Relaxed structures: P-3m1 SrMg2As2(0001) on R-3m YOF(0001)

7 cells of SrMg2As2(0001) on 9 of YOF(0001), with [1-540] along [1-210]; the film is strained by −2.5% and −2.5% in the plane and +1.5% along its normal. The learned potential PET-MAD placed the film on the substrate, for up to three pairs of terminations. DFT then relaxed up to 6 Å on each side of the interface, with the rest of the substrate held and the rest of the film rigid, and the same atoms of each slab alone.

The interface (42 As, 54 F, 42 Mg, 54 O, 21 Sr and 54 Y atoms), relaxed in r2SCAN+rVV10:
267
Lattice="11.3581 0 0 -5.6791 9.8364 0 0 0 53.76" pbc="T T F"
F 1.896 1.097 6.831
F 5.682 1.097 6.831
F 9.468 1.097 6.831
F 0.002 4.375 6.831
F 3.789 4.375 6.831
F 7.575 4.375 6.831
F -1.891 7.654 6.831
F 1.896 7.654 6.831
F 5.682 7.654 6.831
Y 0 2.186 7.894
Y 3.786 2.186 7.894
Y 7.572 2.186 7.894
Y -1.893 5.464 7.894
Y 1.893 5.464 7.894
Y 5.679 5.464 7.894
Y -3.786 8.743 7.894
Y 0 8.743 7.894
Y 3.786 8.743 7.894
O 0.002 0 8.465
O 3.788 0 8.465
O 7.574 0 8.465
O -1.892 3.279 8.465
O 1.894 3.279 8.465
O 5.681 3.279 8.465
O -3.784 6.558 8.465
O 0.001 6.558 8.465
O 3.788 6.558 8.465
O 0 2.186 10.15
O 3.787 2.186 10.15
O 7.573 2.186 10.15
O -1.893 5.465 10.15
O 1.894 5.465 10.15
O 5.68 5.465 10.15
O -3.785 8.744 10.15
O 0.001 8.744 10.15
O 3.787 8.744 10.15
Y -0.001 0.001 10.712
Y 3.785 0.001 10.712
Y 7.571 0.001 10.712
Y -1.894 3.279 10.712
Y 1.892 3.279 10.712
Y 5.678 3.279 10.712
Y -3.787 6.558 10.712
Y -0.001 6.558 10.712
Y 3.785 6.558 10.712
F 1.893 1.093 11.772
F 5.679 1.093 11.772
F 9.465 1.093 11.772
F 0 4.372 11.772
F 3.786 4.372 11.772
F 7.572 4.372 11.772
F -1.893 7.651 11.772
F 1.893 7.651 11.772
F 5.679 7.651 11.772
F 0 0 13.128
F 3.786 0 13.128
F 7.572 0 13.128
F -1.893 3.279 13.128
F 1.893 3.279 13.128
F 5.679 3.279 13.128
F -3.786 6.558 13.128
F 0 6.558 13.128
F 3.786 6.558 13.128
Y 1.893 1.093 14.174
Y 5.679 1.093 14.174
Y 9.465 1.093 14.174
Y 0 4.372 14.174
Y 3.786 4.372 14.174
Y 7.572 4.372 14.174
Y -1.893 7.651 14.174
Y 1.893 7.651 14.174
Y 5.679 7.651 14.174
O 0 2.186 14.73
O 3.786 2.186 14.73
O 7.572 2.186 14.73
O -1.893 5.465 14.73
O 1.893 5.465 14.73
O 5.679 5.465 14.73
O -3.786 8.743 14.73
O 0 8.743 14.73
O 3.786 8.743 14.73
O 1.893 1.093 16.447
O 5.679 1.093 16.447
O 9.465 1.093 16.447
O 0 4.372 16.447
O 3.786 4.372 16.447
O 7.572 4.372 16.447
O -1.893 7.651 16.447
O 1.893 7.651 16.447
O 5.679 7.651 16.447
Y 0 2.186 17.003
Y 3.786 2.186 17.003
Y 7.572 2.186 17.003
Y -1.893 5.465 17.003
Y 1.893 5.465 17.003
Y 5.679 5.465 17.003
Y -3.786 8.743 17.003
Y 0 8.743 17.003
Y 3.786 8.743 17.003
F 0 0 18.049
F 3.786 0 18.049
F 7.572 0 18.049
F -1.893 3.279 18.049
F 1.893 3.279 18.049
F 5.679 3.279 18.049
F -3.786 6.558 18.049
F 0 6.558 18.049
F 3.786 6.558 18.049
F 0.039 2.187 19.424
F 3.786 2.186 19.413
F 7.571 2.187 19.412
F 5.66 5.431 19.424
F -1.893 5.465 19.409
F 1.893 5.463 19.412
F -3.784 8.744 19.412
F 3.786 8.744 19.399
F -0.019 8.777 19.424
Y 7.573 0.046 20.443
Y -1.858 3.265 20.438
Y 3.746 6.535 20.443
Y 7.543 6.534 20.437
Y -0.005 6.595 20.437
Y -5.639 9.813 20.443
Y 3.812 0.019 20.509
Y 1.897 3.247 20.509
Y 5.65 3.292 20.509
O 9.512 1.083 20.984
O 7.598 4.33 21.018
O 0.024 4.416 21.018
O -1.942 7.649 21.018
O 5.648 7.616 20.983
O 1.879 7.696 20.984
O 1.955 1.079 21.075
O 5.66 1.153 21.075
O 3.743 4.325 21.075
O 7.573 0.104 22.649
O 3.698 6.507 22.648
O -5.589 9.785 22.649
O -1.803 3.244 22.686
O 7.497 6.498 22.685
O -0.014 6.653 22.686
O 1.813 3.215 22.835
O 5.665 3.379 22.835
O -1.798 9.799 22.836
Y 9.504 1.061 23.233
Y 7.656 4.351 23.247
Y -0.023 4.455 23.247
Y -1.953 7.588 23.247
Y 5.632 7.634 23.233
Y 1.903 7.7 23.233
Y 1.913 1.005 23.384
Y 5.745 1.154 23.384
Y 3.7 4.399 23.384
F 3.786 8.744 24.006
F -1.893 5.465 24.173
F 7.728 2.32 24.363
F 1.705 5.533 24.354
F -3.748 8.543 24.361
F 3.786 2.186 24.469
F -0.028 1.6 24.587
F 5.187 5.781 24.586
F 0.522 9.011 24.587
Mg -0.247 0.899 26.507
Mg 3.786 2.185 26.518
Mg 4.689 6.32 26.507
Mg 1.237 9.171 26.507
Mg 7.874 3.421 26.613
Mg 0.666 5.105 26.62
Mg -2.867 7.862 26.614
As 3.786 8.742 27.121
As -1.025 3.226 27.228
As 7.094 5.828 27.225
As -0.393 7.335 27.225
As 2.14 0.376 27.281
As 6.175 1.663 27.281
As 3.041 4.515 27.279
Sr 8.672 1.221 29.236
Sr 2.179 6.898 29.235
Sr 6.188 8.272 29.235
Sr 1.363 2.673 29.272
Sr 5.421 4.039 29.271
Sr -1.894 5.464 29.278
Sr -1.105 9.678 29.272
As -0.27 0.778 31.218
As 3.787 2.185 31.238
As 7.847 3.58 31.225
As 0.547 5.003 31.225
As 4.597 6.401 31.218
As -2.714 7.807 31.225
As 1.354 9.211 31.218
Mg 2.164 0.311 32.051
Mg 6.221 1.716 32.051
Mg -1.081 3.122 32.051
Mg 2.975 4.527 32.051
Mg 7.032 5.932 32.051
Mg -0.27 7.337 32.051
Mg 3.787 8.742 32.051
Mg -0.271 0.78 33.954
Mg 3.786 2.185 33.954
Mg 7.842 3.59 33.954
Mg 0.541 4.995 33.954
Mg 4.597 6.401 33.954
Mg -2.705 7.806 33.954
Mg 1.352 9.211 33.954
As 2.164 0.311 34.78
As 6.221 1.717 34.78
As -1.081 3.122 34.78
As 2.975 4.527 34.78
As 7.032 5.932 34.78
As -0.27 7.337 34.78
As 3.787 8.743 34.78
Sr 8.655 1.248 36.752
Sr 1.353 2.654 36.752
Sr 5.41 4.059 36.752
Sr -1.892 5.464 36.752
Sr 2.164 6.869 36.752
Sr 6.221 8.274 36.752
Sr -1.081 9.68 36.752
As -0.269 0.78 38.722
As 3.787 2.186 38.722
As 7.844 3.591 38.722
As 0.542 4.996 38.722
As 4.599 6.401 38.722
As -2.703 7.806 38.722
As 1.353 9.212 38.722
Mg 2.164 0.311 39.547
Mg 6.221 1.716 39.547
Mg -1.081 3.122 39.547
Mg 2.975 4.527 39.547
Mg 7.032 5.932 39.547
Mg -0.27 7.337 39.547
Mg 3.787 8.742 39.547
Mg -0.271 0.78 41.45
Mg 3.786 2.185 41.45
Mg 7.842 3.59 41.45
Mg 0.541 4.995 41.45
Mg 4.597 6.401 41.45
Mg -2.705 7.806 41.45
Mg 1.352 9.211 41.45
As 2.164 0.311 42.276
As 6.221 1.717 42.276
As -1.081 3.122 42.276
As 2.975 4.527 42.276
As 7.032 5.932 42.276
As -0.27 7.337 42.276
As 3.787 8.743 42.276
Sr 8.655 1.252 44.23
Sr 1.354 2.657 44.23
Sr 5.41 4.062 44.23
Sr -1.891 5.467 44.23
Sr 2.165 6.872 44.23
Sr 6.222 8.278 44.23
Sr -1.08 9.683 44.23
As -0.273 0.78 46.261
As 3.784 2.186 46.261
As 7.84 3.591 46.261
As 0.538 4.996 46.261
As 4.595 6.401 46.261
As -2.707 7.806 46.261
As 1.35 9.211 46.261
Mg 2.159 0.312 46.911
Mg 6.216 1.717 46.911
Mg -1.086 3.123 46.911
Mg 2.971 4.528 46.911
Mg 7.027 5.933 46.911
Mg -0.274 7.338 46.911
Mg 3.782 8.743 46.911

The strained slab of P-3m1 SrMg2As2(0001) alone (42 As, 42 Mg and 21 Sr atoms), relaxed in r2SCAN+rVV10:
105
Lattice="11.3581 0 0 -5.6791 9.8364 0 0 0 33.6" pbc="T T F"
Mg -0.269 0.782 6.64
Mg 3.788 2.188 6.641
Mg 7.841 3.592 6.643
Mg 0.542 4.998 6.639
Mg 4.598 6.403 6.64
Mg -2.703 7.808 6.642
Mg 1.354 9.214 6.642
As 2.166 0.312 7.291
As 6.222 1.717 7.294
As -1.08 3.122 7.289
As 2.977 4.528 7.289
As 7.033 5.933 7.292
As -0.268 7.339 7.291
As 3.787 8.744 7.29
Sr 8.657 1.248 9.321
Sr 1.354 2.655 9.319
Sr 5.411 4.059 9.322
Sr -1.889 5.464 9.321
Sr 2.166 6.869 9.32
Sr 6.223 8.274 9.32
Sr -1.078 9.681 9.319
As -0.267 0.781 11.272
As 3.789 2.186 11.272
As 7.846 3.592 11.272
As 0.544 4.996 11.272
As 4.6 6.402 11.272
As -2.701 7.807 11.272
As 1.355 9.212 11.272
Mg 2.167 0.313 12.101
Mg 6.223 1.718 12.101
Mg -1.078 3.123 12.101
Mg 2.978 4.529 12.101
Mg 7.035 5.934 12.101
Mg -0.267 7.339 12.101
Mg 3.789 8.744 12.101
Mg -0.268 0.781 14.004
Mg 3.788 2.187 14.004
Mg 7.845 3.592 14.004
Mg 0.543 4.997 14.004
Mg 4.6 6.402 14.004
Mg -2.702 7.807 14.004
Mg 1.355 9.213 14.004
As 2.167 0.313 14.83
As 6.223 1.718 14.83
As -1.078 3.123 14.83
As 2.978 4.529 14.83
As 7.035 5.934 14.83
As -0.267 7.339 14.83
As 3.789 8.744 14.83
Sr 8.658 1.25 16.801
Sr 1.356 2.655 16.801
Sr 5.412 4.061 16.801
Sr -1.889 5.466 16.801
Sr 2.167 6.871 16.801
Sr 6.224 8.276 16.801
Sr -1.078 9.681 16.801
As -0.266 0.782 18.771
As 3.79 2.187 18.771
As 7.847 3.592 18.771
As 0.545 4.998 18.771
As 4.601 6.403 18.771
As -2.7 7.808 18.771
As 1.356 9.213 18.771
Mg 2.167 0.313 19.596
Mg 6.223 1.718 19.596
Mg -1.078 3.123 19.596
Mg 2.978 4.529 19.596
Mg 7.035 5.934 19.596
Mg -0.267 7.339 19.596
Mg 3.789 8.744 19.596
Mg -0.268 0.781 21.5
Mg 3.788 2.187 21.5
Mg 7.845 3.592 21.5
Mg 0.543 4.997 21.5
Mg 4.6 6.402 21.5
Mg -2.702 7.807 21.5
Mg 1.355 9.213 21.5
As 2.167 0.313 22.326
As 6.223 1.718 22.326
As -1.078 3.123 22.326
As 2.978 4.529 22.326
As 7.035 5.934 22.326
As -0.267 7.339 22.326
As 3.789 8.744 22.326
Sr 8.658 1.253 24.279
Sr 1.357 2.659 24.279
Sr 5.413 4.064 24.279
Sr -1.889 5.469 24.279
Sr 2.168 6.874 24.279
Sr 6.224 8.279 24.279
Sr -1.077 9.684 24.279
As -0.27 0.782 26.311
As 3.786 2.187 26.311
As 7.843 3.592 26.311
As 0.541 4.998 26.311
As 4.598 6.403 26.311
As -2.704 7.808 26.311
As 1.352 9.213 26.311
Mg 2.162 0.314 26.961
Mg 6.219 1.719 26.961
Mg -1.083 3.124 26.961
Mg 2.974 4.53 26.961
Mg 7.03 5.935 26.961
Mg -0.272 7.34 26.961
Mg 3.785 8.745 26.961
